Relaxed structures: Fd-3m Si(110) on P63/mmc YSF(10-10)

3 cells of Si(110) on 1 of YSF(10-10), with [1-10] along [1-210]; the film is strained by +4.9% and +2.5% in the plane and −1.5% along its normal. The learned potential PET-MAD placed the film on the substrate, for up to three pairs of terminations. DFT then relaxed up to 6 Å on each side of the interface, with the rest of the substrate held and the rest of the film rigid, and the same atoms of each slab alone.

The interface (F24H6S24Si72Y24), relaxed in r2SCAN+rVV10:
150
Lattice="4.0266 0 0 0 16.708 0 0 0 57.6" pbc="T T F"
F 2.008 4.375 6.529
S 0.001 1.467 7.086
Y 4.019 4.144 7.44
S 0.004 6.968 7.39
Y 2.014 0.692 8.609
Y 2.016 8.198 8.589
F 2.014 12.564 8.638
F 2.017 3.252 8.79
S 0.004 15.524 9.515
F 0.003 4.552 9.604
S 0 9.873 9.614
Y 4.026 12.713 9.772
Y 2.012 4.185 10.894
S 2.015 6.934 10.932
F 2.017 13.079 10.984
S 2.013 1.499 11.161
F 4.025 4.122 11.965
Y 0.002 8.441 12.006
F 0.002 12.199 11.98
Y 0.001 16.642 12.019
F 2.013 4.177 13.201
S 2.013 9.796 13.201
Y 2.013 12.531 13.201
S 2.013 15.266 13.201
S 0 1.442 14.363
Y 0 4.177 14.363
S 0 6.912 14.363
F 0 12.531 14.363
Y 2.013 0 15.526
F 2.013 4.177 15.526
Y 2.013 8.354 15.526
F 2.013 12.531 15.526
F 0 4.177 16.688
S 0 9.796 16.688
Y 0 12.531 16.688
S 0 15.266 16.688
S 2.013 1.442 17.851
Y 2.013 4.177 17.851
S 2.013 6.912 17.851
F 2.013 12.531 17.851
Y 0 0 19.013
F 0 4.177 19.013
Y 0 8.354 19.013
F 0 12.531 19.013
F 2.013 4.177 20.175
S 2.013 9.796 20.175
Y 2.013 12.531 20.175
S 2.013 15.266 20.175
S 0 1.442 21.338
Y 0 4.177 21.338
S 0 6.912 21.338
F 0 12.531 21.338
F 2.012 3.817 22.542
Y 2.012 8.372 22.543
F 2.013 12.886 22.479
Y 2.013 0.014 22.558
F 4.025 4.662 23.538
Y 4.026 12.614 23.55
S 4.025 9.829 23.71
S 4.026 15.344 23.806
F 2.011 12.178 24.708
Y 2.011 4.217 24.77
S 2.01 1.505 24.87
S 2.01 6.961 24.911
F 4.024 4.086 25.847
F 4.024 12.948 25.824
Y 4.023 8.312 26.106
Y 4.024 0.26 26.205
Y 2.01 12.633 26.844
S 2.008 9.924 27.166
S 2.009 15.344 27.187
F 4.022 12.369 28.101
Si 4.017 1.922 28.747
Si 4.018 7.494 28.937
Si 2.004 3.099 29.17
Si 2.005 8.835 29.182
Si 2.008 14.53 29.305
Si 4.021 13.363 29.634
Si 4.018 0.739 30.846
Si 2.004 4.745 30.856
Si 4.018 6.101 30.855
Si 2.003 10.351 30.99
Si 2.005 16.118 30.987
Si 4.017 11.643 31.146
Si 4.017 2.063 32.815
Si 2.004 3.413 32.824
Si 4.017 7.526 32.786
Si 2.003 8.884 32.85
Si 2.003 14.563 32.813
Si 4.017 13.216 32.898
Si 4.018 0.601 34.731
Si 2.002 4.816 34.73
Si 4.018 6.17 34.731
Si 2.002 10.385 34.73
Si 4.018 11.739 34.731
Si 2.002 15.954 34.73
Si 4.016 2.031 36.621
Si 2.004 3.385 36.622
Si 4.016 7.6 36.621
Si 2.004 8.955 36.622
Si 4.016 13.17 36.621
Si 2.004 14.524 36.622
Si 4.018 0.601 38.513
Si 2.002 4.816 38.512
Si 4.018 6.17 38.513
Si 2.002 10.385 38.512
Si 4.018 11.739 38.513
Si 2.002 15.954 38.512
Si 4.016 2.031 40.403
Si 2.004 3.385 40.403
Si 4.016 7.6 40.403
Si 2.004 8.955 40.403
Si 4.016 13.17 40.403
Si 2.004 14.524 40.403
Si 4.018 0.601 42.294
Si 2.002 4.816 42.294
Si 4.018 6.17 42.294
Si 2.002 10.385 42.294
Si 4.018 11.739 42.294
Si 2.002 15.954 42.294
Si 4.016 2.031 44.185
Si 2.004 3.385 44.185
Si 4.016 7.6 44.185
Si 2.004 8.955 44.185
Si 4.016 13.17 44.185
Si 2.004 14.524 44.185
Si 4.022 0.603 46.074
Si 2.006 4.821 46.07
Si 4.022 6.172 46.074
Si 2.006 10.391 46.07
Si 4.022 11.742 46.074
Si 2.006 15.96 46.07
Si 4.024 2.049 47.952
Si 2.011 3.382 47.954
Si 4.024 7.618 47.952
Si 2.011 8.951 47.954
Si 4.024 13.188 47.952
Si 2.011 14.521 47.954
Si 0.003 0.581 49.794
Si 2.014 4.854 49.794
Si 0.003 6.15 49.794
Si 2.014 10.423 49.794
Si 0.003 11.72 49.794
Si 2.014 15.993 49.794
H 0.003 1.379 51.06
H 2.018 4.054 51.059
H 0.003 6.948 51.06
H 2.018 9.624 51.059
H 0.003 12.517 51.06
H 2.018 15.193 51.059

The strained slab of Fd-3m Si(110) alone (H6Si72), relaxed in r2SCAN+rVV10:
78
Lattice="4.0266 0 0 0 16.708 0 0 0 35.84" pbc="T T F"
Si 1.994 3.435 6.882
Si 1.994 9.003 6.881
Si 1.994 14.572 6.882
Si 4.007 2.371 7.493
Si 4.007 7.939 7.492
Si 4.007 13.508 7.492
Si 4.008 0.516 8.833
Si 1.994 4.801 8.801
Si 4.008 6.085 8.832
Si 1.994 10.37 8.8
Si 4.008 11.654 8.832
Si 1.994 15.94 8.801
Si 4.008 2.059 10.691
Si 1.994 3.407 10.702
Si 4.008 7.628 10.69
Si 1.994 8.976 10.702
Si 4.008 13.197 10.69
Si 1.994 14.546 10.702
Si 4.008 0.62 12.595
Si 1.993 4.835 12.595
Si 4.008 6.189 12.595
Si 1.993 10.404 12.595
Si 4.008 11.758 12.595
Si 1.993 15.973 12.595
Si 4.006 2.05 14.486
Si 1.995 3.404 14.486
Si 4.006 7.619 14.486
Si 1.995 8.974 14.486
Si 4.006 13.189 14.486
Si 1.995 14.543 14.486
Si 4.008 0.62 16.377
Si 1.993 4.835 16.377
Si 4.008 6.189 16.377
Si 1.993 10.404 16.377
Si 4.008 11.758 16.377
Si 1.993 15.973 16.377
Si 4.006 2.05 18.267
Si 1.995 3.404 18.268
Si 4.006 7.619 18.267
Si 1.995 8.974 18.268
Si 4.006 13.189 18.267
Si 1.995 14.543 18.268
Si 4.008 0.62 20.159
Si 1.993 4.835 20.158
Si 4.008 6.189 20.159
Si 1.993 10.404 20.158
Si 4.008 11.758 20.159
Si 1.993 15.973 20.158
Si 4.006 2.05 22.049
Si 1.995 3.404 22.05
Si 4.006 7.619 22.049
Si 1.995 8.974 22.05
Si 4.006 13.189 22.049
Si 1.995 14.543 22.05
Si 4.013 0.622 23.938
Si 1.997 4.84 23.934
Si 4.013 6.191 23.938
Si 1.997 10.409 23.934
Si 4.013 11.761 23.938
Si 1.997 15.979 23.934
Si 4.014 2.068 25.816
Si 2.002 3.401 25.819
Si 4.014 7.637 25.816
Si 2.002 8.97 25.819
Si 4.014 13.207 25.816
Si 2.002 14.54 25.819
Si 4.02 0.6 27.658
Si 2.005 4.873 27.659
Si 4.02 6.169 27.658
Si 2.005 10.442 27.659
Si 4.02 11.739 27.658
Si 2.005 16.012 27.659
H 4.021 1.397 28.924
H 2.009 4.073 28.924
H 4.021 6.967 28.924
H 2.009 9.643 28.924
H 4.021 12.536 28.924
H 2.009 15.212 28.924
